Relaxed point defects in Sr2In2O5 (Ima2)

Each is one defect in a periodic cell, named by the atoms that it adds and removes. Nearby atoms may have rearranged, and its site needn't be the most stable one. Unless it was free, the lattice is the bulk crystal's, which may come from another functional.

Ni in place of one In atom (In19NiO50Sr20, charge -1, atomic moments summing to 2 μB), loosely relaxed in r2SCAN:
90
Lattice="-7.9306 3.0332 8.7548 7.9306 3.0332 8.7548 -7.9306 9.0997 -2.9183" pbc="T T T"
O -2.188 3.468 -0.257
O -5.77 9.428 -0.172
Sr -6.26 6.012 0.001
Ni -7.932 9.101 -0.035
O -7.769 7.632 1.376
O -8.097 10.565 1.386
O -0.142 1.522 1.479
O -3.911 8.365 2.286
O -2.184 5.534 2.634
O -5.732 5.632 2.569
Sr -9.601 8.97 2.769
Sr -6.258 9.214 2.764
Sr -1.674 3.082 2.937
Sr 1.668 2.747 2.952
Sr -1.689 9.269 2.957
In -3.943 6.429 3.107
O -7.616 7.555 4.314
O -0.252 7.555 4.348
O -8.226 10.648 4.33
O 0.271 4.582 4.354
O -3.948 6.769 5.201
O -11.907 11.432 5.231
O -5.731 3.533 5.489
O -2.198 3.469 5.526
O -10.119 8.597 5.516
O -2.214 9.629 5.524
O 2.218 2.544 5.579
O -5.741 9.566 5.552
In -7.931 9.089 5.742
In 0.015 3.011 5.771
In -0.029 9.125 5.805
Sr -6.233 11.963 5.838
Sr -6.229 5.927 5.853
Sr -1.689 5.884 5.852
Sr -9.626 6.203 5.87
Sr 1.69 6.228 5.867
In -3.961 8.717 6.01
In -11.872 9.475 6.011
Sr -1.669 12.036 6.029
In -3.989 2.664 6.06
In 3.987 3.408 6.059
O -7.698 7.594 7.247
O -8.224 4.5 7.288
O 0.253 4.516 7.259
O -0.29 7.626 7.261
O -8.181 10.565 7.255
O 0.143 10.619 7.307
O 3.967 3.749 8.147
O -3.96 8.401 8.11
O -11.859 9.785 8.109
O -5.709 5.566 8.445
O -2.199 5.574 8.437
O 2.182 6.585 8.44
O -5.741 11.645 8.441
O -10.116 12.621 8.425
O -2.161 11.809 8.585
In -7.901 6.037 8.717
In -0.01 6.082 8.699
In -7.929 12.129 8.697
Sr -1.688 3.176 8.762
Sr -9.606 8.906 8.778
Sr -6.236 9.24 8.762
Sr -1.672 9.385 8.784
Sr -6.264 3.149 8.942
In 3.934 5.7 8.947
In -3.951 6.466 8.944
In -11.854 11.721 8.945
In -4.006 12.547 8.969
O 0.276 4.584 10.175
O -7.652 7.546 10.168
O -0.273 7.539 10.199
O -8.214 10.642 10.18
O -7.673 13.609 10.193
O 3.929 5.379 11.039
O -3.979 6.753 11.042
O -4.01 12.861 11.065
O -5.738 9.585 11.372
O -2.223 9.566 11.385
In -7.929 9.081 11.62
In -0.016 9.121 11.601
Sr -1.699 5.93 11.705
Sr 1.675 6.26 11.69
Sr -6.246 11.979 11.734
In -3.986 8.69 11.875
O -0.235 7.637 13.113
O -7.629 13.686 13.115
O -3.972 8.382 13.975
O -2.187 5.6 14.243
O -5.747 11.68 14.345
In 0.012 6.071 14.561

Ni in place of one In atom (In19NiO50Sr20, charge +1), loosely relaxed in r2SCAN:
90
Lattice="-7.9306 3.0332 8.7548 7.9306 3.0332 8.7548 -7.9306 9.0997 -2.9183" pbc="T T T"
O -2.155 3.434 -0.218
O -5.959 9.378 -0.127
Ni -7.934 9.102 -0.045
O -7.775 7.737 1.292
O -8.087 10.462 1.301
O -0.138 1.408 1.536
O -3.947 8.381 2.282
O -2.194 5.573 2.614
O -5.772 5.662 2.557
Sr -9.605 8.963 2.833
Sr -6.252 9.227 2.827
Sr 1.692 2.794 2.937
Sr -1.677 3.142 2.914
Sr -1.704 9.257 2.95
In -3.967 6.437 3.098
O 0.256 4.538 4.326
O -7.663 7.57 4.269
O -8.205 10.635 4.276
O -0.248 7.537 4.358
O -3.957 6.769 5.191
O -11.896 11.435 5.21
O 2.2 2.548 5.519
O -2.166 3.435 5.488
O -5.731 3.512 5.509
O -5.743 9.566 5.512
O -10.112 8.611 5.553
O -2.202 9.616 5.586
In -7.921 9.096 5.744
In 0.026 3.021 5.768
In -0.039 9.122 5.804
Sr -6.225 5.917 5.852
Sr -1.698 5.88 5.851
Sr -9.628 6.206 5.889
Sr 1.701 6.239 5.858
Sr -6.221 11.972 5.861
Sr -1.676 12.029 5.938
In -3.966 2.656 6.039
In 3.967 3.414 6.035
In -3.975 8.711 6.015
In -11.877 9.488 6.009
O -7.682 7.599 7.241
O -8.15 10.599 7.234
O -8.175 4.486 7.325
O 0.252 4.534 7.252
O -0.256 7.687 7.295
O 0.131 10.731 7.364
O 3.964 3.744 8.126
O -3.969 8.399 8.112
O -11.891 9.797 8.109
O -2.192 5.593 8.418
O -5.657 11.653 8.446
O -10.196 12.605 8.442
O -5.722 5.56 8.51
O 2.182 6.558 8.459
O -1.975 11.86 8.634
In -7.886 6.04 8.715
In -0.011 6.085 8.703
Sr 1.676 8.99 8.745
In -7.927 12.129 8.701
Sr -1.694 3.189 8.77
Sr -9.619 8.91 8.765
Sr -6.225 9.248 8.781
Sr -1.697 9.344 8.771
Sr -6.256 3.142 8.857
In 3.945 5.684 8.943
In -3.948 6.467 8.948
In -11.942 11.704 8.958
In -3.923 12.563 8.982
O 0.236 4.598 10.201
O -7.673 7.488 10.197
O -0.277 7.583 10.178
O -8.183 10.623 10.159
O -7.684 13.588 10.208
O 3.958 5.367 11.038
O -3.964 6.754 11.045
O -3.983 12.841 11.062
O -2.207 9.578 11.342
O -5.742 9.566 11.392
In -7.932 9.078 11.618
In -0.032 9.111 11.605
Sr -1.705 5.911 11.717
Sr 1.689 6.252 11.699
Sr -6.237 11.972 11.727
In -3.967 8.696 11.866
O -0.238 7.632 13.126
O -7.667 13.692 13.155
O -3.962 8.392 13.964
O -2.185 5.601 14.285
O -5.775 11.721 14.382
In 0.007 6.062 14.559

Ni in place of one In atom (In19NiO50Sr20, atomic moments summing to 1 μB), loosely relaxed in r2SCAN:
90
Lattice="-7.9306 3.0332 8.7548 7.9306 3.0332 8.7548 -7.9306 9.0997 -2.9183" pbc="T T T"
O -2.167 3.421 -0.2
O -5.752 9.418 -0.179
Sr -6.245 6.001 -0.012
Ni -7.932 9.096 -0.039
O -7.787 7.716 1.308
O -8.073 10.464 1.319
O -0.124 1.425 1.541
O -3.896 8.366 2.291
O -2.184 5.53 2.64
O -5.756 5.669 2.552
Sr -9.623 8.972 2.789
Sr -6.233 9.208 2.781
Sr 1.711 2.744 2.943
Sr -1.686 3.087 2.923
Sr -1.684 9.264 2.965
In -3.946 6.428 3.099
O 0.266 4.534 4.334
O -7.629 7.57 4.273
O -8.217 10.633 4.285
O -0.235 7.532 4.369
O -3.947 6.761 5.196
O -11.885 11.428 5.221
O -2.172 3.424 5.497
O -5.729 3.531 5.512
O -10.117 8.583 5.518
O -5.743 9.556 5.528
O 2.207 2.538 5.551
O -2.205 9.617 5.561
In -7.931 9.085 5.735
In 0.029 3.004 5.763
In -0.04 9.129 5.821
Sr -6.228 5.926 5.853
Sr -1.689 5.866 5.852
Sr -9.629 6.19 5.894
Sr 1.695 6.24 5.864
Sr -6.232 11.958 5.854
In -3.979 2.653 6.05
In -3.967 8.707 6.013
In -11.86 9.48 6.019
Sr -1.7 12.033 6.015
In 3.974 3.408 6.052
O 0.248 4.528 7.25
O -7.707 7.582 7.241
O -8.178 10.571 7.235
O -8.207 4.478 7.332
O -0.279 7.678 7.296
O 0.121 10.713 7.367
O 3.947 3.75 8.137
O -3.978 8.389 8.109
O -11.843 9.774 8.118
O -2.192 5.583 8.419
O 2.181 6.587 8.44
O -5.75 11.635 8.44
O -10.105 12.62 8.427
O -5.718 5.557 8.483
O -2.181 11.807 8.58
In -7.889 6.018 8.728
In -0.006 6.091 8.705
In -7.928 12.125 8.703
Sr -1.682 3.185 8.763
Sr -9.604 8.886 8.778
Sr -6.239 9.235 8.771
Sr -1.714 9.379 8.779
Sr -6.236 3.137 8.927
In -3.947 6.458 8.946
In 3.923 5.691 8.96
In -11.837 11.71 8.95
In -4.024 12.549 8.976
O 0.274 4.602 10.19
O -7.657 7.492 10.19
O -0.275 7.572 10.194
O -8.209 10.616 10.176
O -7.675 13.595 10.22
O -3.957 6.758 11.041
O 3.913 5.382 11.051
O -4.024 12.847 11.073
O -5.74 9.569 11.389
O -2.209 9.573 11.369
In -7.93 9.066 11.623
In -0.027 9.124 11.599
Sr -1.693 5.921 11.719
Sr 1.674 6.271 11.707
Sr -6.25 11.968 11.749
In -3.972 8.692 11.873
O -0.225 7.642 13.133
O -7.644 13.685 13.157
O -3.971 8.382 13.97
O -2.186 5.604 14.27
O -5.767 11.719 14.406
In 0.013 6.064 14.576

Ni in place of one In atom (In19NiO50Sr20, charge -3, atomic moments summing to 1.7 μB), loosely relaxed in r2SCAN:
90
Lattice="-7.9306 3.0332 8.7548 7.9306 3.0332 8.7548 -7.9306 9.0997 -2.9183" pbc="T T T"
O -5.776 9.583 -0.238
In -8.001 9.064 -0.094
O -0.37 1.5 1.371
O -8.275 10.566 1.385
O -7.729 7.625 1.45
O -3.965 8.419 2.259
O -5.729 5.601 2.561
O -2.201 5.601 2.559
Sr -1.714 3.184 2.891
Sr -9.659 8.902 2.903
Sr -6.245 9.261 2.91
Sr -1.685 9.262 2.91
In -3.965 6.465 3.07
O 0.402 4.524 4.285
O -8.287 10.643 4.295
O -7.632 7.509 4.389
O -0.299 7.504 4.393
O -3.965 6.84 5.122
O -11.895 11.427 5.155
O -5.709 3.597 5.463
O -2.22 3.598 5.458
O -10.136 8.589 5.457
O -5.778 9.56 5.485
O -2.153 9.56 5.483
In -0.039 3.037 5.726
Sr -6.205 11.974 5.665
Sr -1.722 11.974 5.666
In 3.966 3.458 5.775
In -7.962 9.127 5.769
In 0.032 9.127 5.77
O 2.12 2.56 5.899
Sr -9.565 6.217 5.891
Sr 1.634 6.216 5.891
In -3.964 2.659 5.968
Sr -6.118 5.999 6.028
Sr -1.812 6 6.029
In -3.965 8.776 5.992
In -11.896 9.472 5.989
O -8.02 4.555 7.221
O 0.089 4.558 7.219
O -8.336 10.604 7.223
O 0.408 10.607 7.22
O -7.677 7.668 7.289
O -0.255 7.67 7.293
O 3.967 3.748 8.03
O -3.966 8.254 8.005
O -11.896 9.821 8.088
O -10.112 6.555 8.437
O 2.182 6.555 8.439
O -5.709 11.516 8.401
O -2.22 11.517 8.396
O -10.083 12.614 8.517
Ni -3.962 6.333 8.62
In -7.95 6.072 8.712
In 0.02 6.071 8.713
In -7.857 12.097 8.661
Sr -6.207 3.261 8.782
Sr -1.721 3.259 8.785
O -5.779 5.749 8.76
O -2.151 5.745 8.765
In 3.966 5.656 8.843
Sr -9.605 8.976 8.782
Sr 1.675 8.976 8.781
Sr -6.111 9.072 8.837
Sr -1.82 9.073 8.839
In -3.964 12.469 8.848
In -11.896 11.774 8.915
O 0.372 4.53 10.124
O -7.586 13.603 10.136
O -7.764 7.562 10.19
O -0.166 7.559 10.193
O -8.13 10.661 10.208
O 3.967 5.324 10.967
O -3.964 12.85 10.958
O -5.699 9.487 11.378
O -2.231 9.488 11.376
Sr -6.153 5.946 11.5
Sr -1.775 5.944 11.504
Sr 1.717 6.217 11.646
In -7.947 9.09 11.651
In 0.017 9.09 11.651
Sr -6.2 11.936 11.657
In -3.965 8.693 12.122
O -3.965 6.608 12.274
O -0.398 7.561 13.043
O -7.575 13.673 13.047
O -5.726 11.622 14.214
O -3.965 8.629 14.254
In 0.04 6.07 14.481
O -2.119 5.593 14.648

Ni in place of one In atom (In19NiO50Sr20, charge -2, atomic moments summing to 1 μB), loosely relaxed in r2SCAN:
90
Lattice="-7.9306 3.0332 8.7548 7.9306 3.0332 8.7548 -7.9306 9.0997 -2.9183" pbc="T T T"
O -2.189 3.524 -0.317
O -5.766 9.579 -0.256
In -8.001 9.068 -0.101
O -0.363 1.503 1.365
O -7.73 7.626 1.44
O -8.264 10.567 1.379
O -3.966 8.413 2.24
O -5.723 5.606 2.554
O -2.207 5.606 2.552
Sr -1.708 3.189 2.885
Sr -9.656 8.901 2.89
Sr -6.246 9.264 2.904
In -3.965 6.469 3.063
O 0.385 4.521 4.273
O -8.284 10.641 4.287
O -7.642 7.513 4.376
O -0.29 7.508 4.38
O -3.965 6.841 5.109
O -11.895 11.426 5.141
O -5.705 3.59 5.468
O -2.225 3.592 5.462
O -10.142 8.6 5.458
O -5.769 9.555 5.483
O -2.161 9.555 5.483
In -0.03 3.037 5.72
Sr -6.206 11.971 5.659
Sr -1.722 11.972 5.659
In 3.966 3.464 5.771
In -7.959 9.129 5.76
In 0.029 9.127 5.761
O 2.126 2.562 5.904
Sr -9.564 6.221 5.879
Sr 1.633 6.22 5.879
In -3.964 2.662 5.964
Sr -6.123 5.999 6.02
Sr -1.806 6 6.018
In -3.965 8.765 5.994
In -11.896 9.479 5.976
O -8.022 4.558 7.213
O 0.091 4.561 7.21
O -8.317 10.608 7.215
O 0.39 10.611 7.211
O -7.689 7.668 7.277
O -0.245 7.67 7.28
O 3.966 3.748 8.032
O -3.966 8.247 8
O -11.896 9.841 8.064
O 2.19 6.556 8.439
O -5.702 11.527 8.422
O -2.227 11.527 8.417
O -10.092 12.61 8.5
Ni -3.96 6.321 8.61
In -7.954 6.075 8.703
In 0.024 6.074 8.704
In -7.858 12.101 8.655
Sr -6.216 3.267 8.769
Sr -1.713 3.263 8.772
In 3.966 5.65 8.839
O -5.781 5.756 8.751
O -2.148 5.751 8.761
Sr -9.603 8.979 8.771
Sr 1.672 8.978 8.77
Sr -6.114 9.074 8.827
Sr -1.819 9.075 8.829
In -3.964 12.483 8.849
In -11.895 11.779 8.908
O 0.366 4.533 10.118
O -7.598 13.604 10.131
O -7.769 7.568 10.177
O -0.161 7.566 10.18
O -8.128 10.661 10.198
O 3.966 5.326 10.963
O -3.964 12.865 10.954
O -5.692 9.482 11.375
O -2.239 9.483 11.372
Sr -6.153 5.945 11.478
Sr -1.776 5.944 11.482
Sr 1.71 6.222 11.642
In -7.946 9.092 11.64
In 0.017 9.091 11.64
Sr -6.204 11.934 11.644
Sr -9.615 12.297 11.659
In -3.964 8.68 12.118
O -3.965 6.6 12.273
O -0.382 7.558 13.032
O -7.58 13.67 13.039
O -3.965 8.632 14.248
O -5.72 11.632 14.215
In 0.031 6.07 14.476
O -2.125 5.594 14.656

N in place of one O atom (In20NO49Sr20, charge +1), loosely relaxed in r2SCAN:
90
Lattice="-7.9306 3.0332 8.7548 7.9306 3.0332 8.7548 -7.9306 9.0997 -2.9183" pbc="T T T"
O -6.538 8.015 -1.24
N -5.877 9.249 -0.534
O -2.222 3.487 -0.312
In -8.077 9.127 -0.027
Sr -6.156 5.923 0.147
O -7.817 7.526 1.328
O -0.362 1.535 1.414
O -8.288 10.542 1.482
O -3.972 8.377 2.277
O -5.76 5.611 2.735
O -2.188 5.611 2.654
Sr -1.723 3.211 2.923
Sr -6.248 9.204 2.94
Sr -1.716 9.21 2.949
In -3.959 6.464 3.146
Sr -9.673 8.949 3.051
O 0.358 4.506 4.28
O -7.719 7.608 4.292
O -0.258 7.447 4.441
O -8.177 10.744 4.405
O -11.818 11.403 5.131
O -3.962 6.809 5.231
O 2.184 2.472 5.428
O -2.189 3.544 5.46
O -5.728 9.566 5.517
O -10.151 8.654 5.55
O -2.13 9.57 5.582
O -5.743 3.485 5.673
Sr -1.757 12.039 5.726
In 0.011 3.044 5.768
Sr -6.261 5.952 5.817
Sr 1.734 6.212 5.846
In -7.95 9.121 5.789
In 0.045 9.061 5.751
Sr -1.733 5.89 5.862
Sr -9.669 6.24 5.859
Sr -6.258 11.969 5.884
In -3.918 2.627 5.964
In 3.915 3.364 5.988
In -3.943 8.755 6.05
In -11.933 9.517 6.065
O -8.194 4.533 7.238
O 0.223 4.638 7.192
O -7.714 7.604 7.227
O -8.171 10.565 7.306
O -0.139 7.964 7.473
O 3.903 3.736 8.073
O -3.994 8.417 8.135
O -11.813 9.71 8.149
O -2.191 11.537 8.269
O -2.177 5.675 8.412
O -5.728 11.649 8.449
Sr -6.126 3.313 8.502
O -5.77 5.702 8.451
O 2.179 6.542 8.463
O -10.125 12.584 8.505
In -7.974 6.066 8.683
In 0.014 6.112 8.714
In -7.929 12.127 8.725
Sr -1.699 3.217 8.816
Sr -9.606 8.929 8.789
Sr -6.255 9.233 8.77
In 3.941 5.665 8.928
In -3.972 6.474 8.931
Sr -1.784 9.168 8.941
In -11.906 11.676 8.902
In -3.925 12.473 8.869
O 0.231 4.562 10.17
O -7.703 7.53 10.168
O -8.17 10.674 10.246
O -7.651 13.609 10.228
O -0.276 7.465 10.288
O -3.936 12.835 10.95
O 3.962 5.327 11.016
O -3.983 6.733 11.036
O -5.739 9.576 11.354
O -2.244 9.557 11.449
Sr -6.274 5.825 11.599
In -7.91 9.073 11.629
In -0.045 9.089 11.643
Sr -1.715 5.893 11.731
Sr 1.686 6.198 11.721
Sr -6.185 11.972 11.655
In -4.015 8.663 11.882
O -0.269 7.626 13.137
O -7.719 13.725 13.232
O -3.984 8.342 13.962
O -5.732 11.663 14.209
O -2.2 5.561 14.367
In -0.024 6.063 14.546

N in place of one O atom (In20NO49Sr20, charge +3, atomic moments summing to 1.5 μB), loosely relaxed in r2SCAN:
90
Lattice="-7.9306 3.0332 8.7548 7.9306 3.0332 8.7548 -7.9306 9.0997 -2.9183" pbc="T T T"
O -2.154 3.44 -0.131
In -8.097 9.073 -0.032
In -4.861 8.156 0.639
O -6.818 7.844 1.255
O -8.302 10.453 1.512
O 0.132 1.543 1.554
O -3.98 8.385 2.455
O -5.702 5.543 2.606
O -2.176 5.618 2.713
In -7.836 6.102 2.849
Sr -1.696 3.21 2.945
Sr -1.684 9.196 3.017
Sr -9.717 9.038 3.132
In -3.968 6.391 3.234
Sr -6.211 9.364 3.261
O 0.268 4.547 4.315
O -7.726 7.618 4.287
O -0.184 7.532 4.37
O -8.131 10.676 4.415
O -11.921 11.363 5.133
O -4.004 6.775 5.282
O 2.194 2.571 5.473
O -2.198 3.483 5.538
O -5.774 3.497 5.552
O -10.157 8.626 5.636
O -2.166 9.507 5.621
O -5.787 9.598 5.724
In -0.017 3.009 5.755
Sr -1.693 5.917 5.836
Sr 1.71 6.118 5.843
In 0.041 9.085 5.819
Sr -1.708 11.912 5.787
Sr -6.226 12.052 5.824
In 3.99 3.42 5.933
Sr -6.26 5.917 5.893
Sr -9.624 6.202 5.93
In -7.999 9.134 5.891
In -3.989 2.64 5.966
In -3.984 8.721 6.07
In -11.926 9.513 6.089
O -8.206 4.478 7.31
O 0.212 4.476 7.252
O -7.719 7.599 7.272
O -0.21 7.568 7.271
O -8.41 10.648 7.33
O 0.403 10.6 7.313
O 3.999 3.694 8.033
O -3.985 8.391 8.141
O -11.985 9.754 8.213
O -2.193 11.583 8.343
O -5.692 11.654 8.332
O -5.742 5.618 8.408
O -2.216 5.622 8.365
Sr -6.251 3.193 8.636
O 2.141 6.234 8.577
Sr 1.666 8.59 8.646
Sr -1.731 3.181 8.659
In -7.903 6.048 8.744
In -0.089 5.99 8.708
Sr -1.753 9.137 8.681
In -7.745 12.094 8.723
Sr -6.212 9.215 8.766
In -3.972 6.444 8.922
Sr -9.664 8.947 8.863
In 4.009 5.566 8.994
In -3.931 12.461 8.972
O -0.216 7.608 10.148
O -7.665 7.576 10.184
O -8.236 10.691 10.201
O -7.669 13.596 10.168
O -0.08 4.556 10.259
O -3.204 3.9 10.884
O -3.899 6.888 10.984
O -3.996 12.81 11.028
N -4.434 3.88 11.05
O 3.994 5.296 11.088
O -2.056 9.698 11.189
O -5.686 9.591 11.331
In -7.898 9.123 11.622
Sr -1.674 6.019 11.72
Sr -6.176 6.085 11.687
Sr 1.724 6.19 11.703
In -3.847 8.832 11.777
Sr -6.218 11.974 11.785
O -0.27 7.653 13.1
O -7.72 13.667 13.114
O -3.905 8.391 13.854
O -2.188 5.533 14.237
O -5.731 11.593 14.41
In -0.026 6.057 14.519

N in place of one O atom (In20NO49Sr20, atomic moments summing to 0.7 μB), loosely relaxed in r2SCAN:
90
Lattice="-7.9306 3.0332 8.7548 7.9306 3.0332 8.7548 -7.9306 9.0997 -2.9183" pbc="T T T"
N -5.745 9.509 -0.334
In -7.978 9.114 -0.062
Sr -6.215 5.932 0.041
O -0.353 1.586 1.434
O -7.721 7.601 1.416
O -8.254 10.581 1.438
O -3.926 8.382 2.32
O -5.725 5.608 2.635
O -2.182 5.6 2.621
Sr 1.655 2.901 2.922
Sr -6.223 9.221 2.918
Sr -1.718 3.195 2.953
Sr -9.628 8.938 2.965
Sr -1.669 9.239 2.965
In -3.948 6.45 3.138
O 0.301 4.563 4.329
O -7.667 7.553 4.339
O -0.237 7.524 4.383
O -8.184 10.667 4.361
O -3.953 6.773 5.229
O -11.869 11.409 5.184
O 2.195 2.527 5.496
O -2.191 3.545 5.529
O -10.12 8.624 5.529
O -5.72 9.566 5.523
O -5.727 3.505 5.577
O -2.173 9.562 5.569
In 0 3.032 5.782
In -7.919 9.099 5.782
In 0.028 9.106 5.8
Sr -1.7 11.983 5.842
Sr -6.229 5.922 5.865
Sr -1.687 5.936 5.896
Sr -9.634 6.216 5.86
Sr 1.712 6.22 5.858
Sr -6.223 11.971 5.859
In -3.94 2.648 6.016
In 3.957 3.393 6.008
In -3.954 8.718 6.044
In -11.884 9.485 6.043
O 0.274 4.533 7.25
O 0.378 10.628 7.244
O -8.181 4.499 7.267
O -7.665 7.61 7.258
O -0.248 7.654 7.303
O -8.171 10.569 7.275
O 3.964 3.741 8.098
O -3.962 8.37 8.134
O -11.86 9.794 8.134
O -10.135 6.554 8.418
O 2.21 6.556 8.447
O -5.713 11.637 8.441
O -2.203 11.614 8.402
O -5.747 5.601 8.461
O -2.181 5.596 8.48
O -10.076 12.59 8.471
Sr -6.224 3.184 8.687
In -7.949 6.066 8.699
In 0.028 6.068 8.708
In -7.896 12.128 8.706
Sr -1.685 3.18 8.796
Sr -9.608 8.952 8.787
Sr -6.223 9.235 8.785
Sr -1.7 9.221 8.805
In 3.972 5.678 8.931
In -3.949 12.507 8.925
In -3.968 6.43 8.956
In -11.844 11.739 8.968
O 0.292 4.573 10.174
O -0.241 7.524 10.21
O -7.669 7.555 10.177
O -8.164 10.661 10.204
O -7.63 13.624 10.172
O 3.967 5.346 11.022
O -3.945 12.851 11.011
O -3.976 6.749 11.051
O -5.724 9.571 11.369
O -2.202 9.555 11.379
In -7.919 9.099 11.63
In -0.001 9.094 11.626
Sr -1.688 5.905 11.694
Sr 1.711 6.219 11.701
Sr -6.209 11.982 11.695
In -3.969 8.693 11.869
O -0.258 7.621 13.111
O -7.691 13.657 13.078
O -3.965 8.37 13.957
O -2.194 5.576 14.283
O -5.715 11.66 14.274
In -0.003 6.06 14.528

N in place of one O atom (In20NO49Sr20, charge +2, atomic moments summing to 0.7 μB), loosely relaxed in r2SCAN:
90
Lattice="-7.9306 3.0332 8.7548 7.9306 3.0332 8.7548 -7.9306 9.0997 -2.9183" pbc="T T T"
O -2.15 3.45 -0.098
In -8.077 9.039 -0.004
In -4.876 8.372 0.493
O -6.912 7.743 1.307
O -8.265 10.456 1.514
O 0.101 1.522 1.551
O -3.996 8.367 2.378
O -5.721 5.493 2.684
O -2.165 5.61 2.713
In -7.847 6.108 2.84
Sr -1.674 3.205 2.938
Sr -1.707 9.18 3.01
Sr -9.71 9.038 3.138
In -3.977 6.408 3.158
Sr -6.216 9.321 3.235
O 0.283 4.542 4.326
O -7.741 7.61 4.312
O -0.186 7.531 4.368
O -8.142 10.677 4.422
O -11.913 11.347 5.12
O -3.999 6.784 5.227
O 2.197 2.564 5.524
O -5.784 3.476 5.549
O -2.196 3.478 5.526
O -10.164 8.63 5.641
O -2.166 9.502 5.625
O -5.783 9.587 5.712
In -0.014 3.01 5.77
Sr -1.703 5.917 5.816
In 0.049 9.085 5.82
Sr -1.687 11.908 5.811
Sr -6.233 12.037 5.82
Sr -6.251 5.91 5.85
Sr 1.709 6.137 5.861
Sr -9.617 6.211 5.929
In -7.999 9.131 5.889
In -3.988 2.638 5.965
In 3.992 3.425 5.962
In -3.983 8.703 6.071
In -11.927 9.521 6.132
O -8.229 4.48 7.315
O 0.229 4.482 7.259
O -7.729 7.603 7.276
O -0.185 7.575 7.273
O -8.398 10.642 7.332
O 0.392 10.598 7.304
O 4.005 3.698 8.061
O -3.982 8.363 8.138
O -11.99 9.762 8.244
O -5.75 5.64 8.328
O -2.21 5.648 8.32
O -5.692 11.641 8.342
O -2.186 11.572 8.367
O 2.153 6.266 8.591
Sr -6.213 3.218 8.675
Sr -1.76 3.203 8.708
In -7.894 6.047 8.74
In -0.082 5.999 8.708
Sr 1.68 8.641 8.706
Sr -1.752 9.115 8.697
In -7.749 12.085 8.726
Sr -6.203 9.19 8.768
In -3.98 6.399 8.946
Sr -9.681 8.964 8.867
In 4.01 5.574 9.01
In -3.929 12.452 8.974
O -7.623 7.551 10.199
O -0.24 7.583 10.161
O -8.231 10.675 10.202
O -7.702 13.582 10.176
O -0.036 4.55 10.253
O -3.135 3.969 10.822
N -4.43 4.027 10.858
O -3.906 6.918 10.983
O -3.991 12.807 11.027
O 3.997 5.291 11.102
O -2.073 9.705 11.205
O -5.684 9.617 11.333
In -7.878 9.108 11.625
Sr -6.146 5.999 11.7
Sr -1.708 5.97 11.717
Sr 1.703 6.169 11.707
In -3.858 8.84 11.793
Sr -6.218 11.988 11.796
O -0.29 7.651 13.106
O -7.714 13.674 13.122
O -3.91 8.392 13.873
O -2.198 5.524 14.256
O -5.72 11.604 14.384
In -0.038 6.058 14.528

N in place of one O atom (In20NO49Sr20, charge -1), relaxed in r2SCAN:
90
Lattice="-7.9306 3.0332 8.7548 7.9306 3.0332 8.7548 -7.9306 9.0997 -2.9183" pbc="T T T"
O -2.227 3.515 -0.353
O -5.734 9.574 -0.312
In -7.936 9.088 -0.056
O -0.291 1.442 1.373
O -7.653 7.614 1.417
O -8.174 10.586 1.427
O -3.98 8.394 2.277
O -5.754 5.583 2.613
O -2.226 5.608 2.654
Sr -1.658 3.208 2.915
Sr -9.633 8.951 2.937
Sr -6.24 9.252 2.937
Sr 1.711 2.903 2.978
Sr -1.704 9.229 2.956
In -3.994 6.454 3.111
O -0.234 7.539 4.332
O -7.661 7.575 4.308
O -8.214 10.651 4.353
O 0.266 4.637 4.457
O -3.982 6.782 5.202
O -11.899 11.418 5.205
O -5.741 3.493 5.513
O -2.196 3.507 5.541
O -10.135 8.622 5.492
O -5.73 9.595 5.521
O -2.203 9.552 5.541
O 2.196 2.556 5.564
In -0.004 3.036 5.803
Sr -1.692 5.915 5.823
In -7.933 9.101 5.78
In -0.003 9.083 5.782
Sr -6.243 5.906 5.86
Sr -9.618 6.228 5.893
Sr 1.7 6.22 5.875
Sr -6.234 11.99 5.88
Sr -1.704 11.977 5.859
In -3.967 2.66 6.033
In 3.964 3.421 6.037
In -3.982 8.71 6.038
In -11.885 9.481 6.037
O -7.659 7.586 7.19
O -8.191 4.533 7.273
O 0.267 4.483 7.32
O -0.265 7.594 7.255
O 0.252 10.534 7.285
O -8.198 10.573 7.279
O 3.958 3.741 8.127
O -3.968 8.378 8.124
O -11.889 9.802 8.128
O -5.685 5.519 8.362
O -2.201 5.592 8.45
O -10.14 12.619 8.436
O 2.182 6.537 8.471
O -2.212 11.631 8.473
O -5.741 11.675 8.458
In -7.889 6.09 8.743
In -0.016 6.059 8.708
In -7.94 12.135 8.713
Sr -6.252 3.172 8.791
Sr -1.701 3.188 8.785
Sr -9.598 8.922 8.843
Sr 1.698 8.946 8.777
Sr -6.234 9.231 8.796
Sr -1.701 9.231 8.773
In 3.963 5.687 8.943
In -11.898 11.745 8.938
In -3.983 6.434 8.95
In -3.966 12.523 8.952
O 0.252 4.591 10.205
N -7.607 7.517 10.219
O -0.272 7.544 10.185
O -8.208 10.718 10.225
O 3.974 5.357 11.033
O -3.945 6.78 11.043
O -3.966 12.857 11.041
O -2.186 9.579 11.35
O -5.676 9.661 11.396
In -7.879 9.065 11.596
In -0.008 9.103 11.617
Sr -1.692 5.916 11.709
Sr 1.7 6.207 11.696
Sr -6.244 12.005 11.701
In -3.954 8.724 11.862
O 0.246 4.548 13.097
O -0.274 7.632 13.109
O -7.693 13.69 13.113
O -3.959 8.385 13.956
O -2.204 5.582 14.301
O -5.735 11.668 14.315
In -0.011 6.079 14.55
